Relaxed point defects in Sr3Al2N4 (Pnna)

Each is one defect in a periodic cell, named by the atoms that it adds and removes. Nearby atoms may have rearranged, and its site needn't be the most stable one. Unless it was free, the lattice is the bulk crystal's, which may come from another functional.

One N vacancy (Al16N31Sr24, net moment 1 μB), relaxed in r2SCAN+rVV10:
71
Lattice="-5.8939 0 -9.5212 0 0 19.0423 11.7878 9.9507 9.5212" pbc="T T T"
N -3.809 1.427 -6.048
Al -1.956 2.515 -2.411
N -2.887 1.011 -1.676
N -0.778 3.519 -1.235
Sr 1.492 4.98 -0.896
Sr -2.304 1.532 0.767
Sr 5.092 8.174 0.773
N 2.141 3.535 1.233
Al 1.55 5.043 2.207
Al 0.932 2.583 2.445
Al 7.389 9.91 2.462
Al -4.449 0.02 2.59
N 2.968 6.023 3.034
N 0.293 4.176 3.327
N 6.593 8.508 3.425
N -3.782 1.467 3.597
Sr 3.618 3.396 3.948
Sr 5.261 6.476 3.971
Sr 2.258 6.518 5.49
Sr 7.308 9.941 5.603
Sr 0.699 3.451 5.679
N -0.825 1.462 5.954
N 3.099 4.057 6.345
N 5.817 5.971 6.414
Al -1.508 0.015 6.949
Al -1.965 2.504 7.137
Al 4.891 7.481 7.154
Al 4.449 4.999 7.333
N -2.868 0.987 7.896
N 5.758 9.021 7.891
N -0.768 3.516 8.298
N 3.757 6.439 8.339
Sr 1.529 4.974 8.616
Sr 0.658 1.529 8.734
Sr 8.125 8.427 8.66
Sr -2.293 1.53 10.332
Sr 5.224 8.381 10.307
Sr 4.481 4.92 10.446
N 2.151 3.477 10.728
N 6.703 6.449 10.728
N 8.691 9.063 11.099
N 0.072 0.969 11.176
Al 1.498 4.942 11.707
Al 0.972 2.482 11.921
Al 7.877 7.507 11.863
N 0.097 4.014 12.647
N 2.815 5.897 12.694
N 6.723 8.485 13.088
Sr 10.237 9.887 13.388
Sr 3.726 3.371 13.472
Sr 5.197 6.53 13.486
Sr 0.721 3.4 15.065
Sr 2.29 6.462 15.119
Sr 7.329 9.933 15.215
N -0.809 1.464 15.468
N 9.597 8.495 15.511
N 3.084 4.042 15.91
N 5.798 5.978 15.942
Al -1.521 0.025 16.453
Al 4.894 7.489 16.673
Al 4.443 4.998 16.884
N 5.717 9.029 17.452
N 3.757 6.449 17.875
Sr 0.671 1.538 18.234
Sr 8.114 8.397 18.294
Sr 4.471 4.884 19.974
N 6.747 6.391 20.213
N 8.842 8.912 20.748
Al 7.865 7.425 21.42
Sr 10.304 9.918 22.866
N 9.594 8.495 25.023
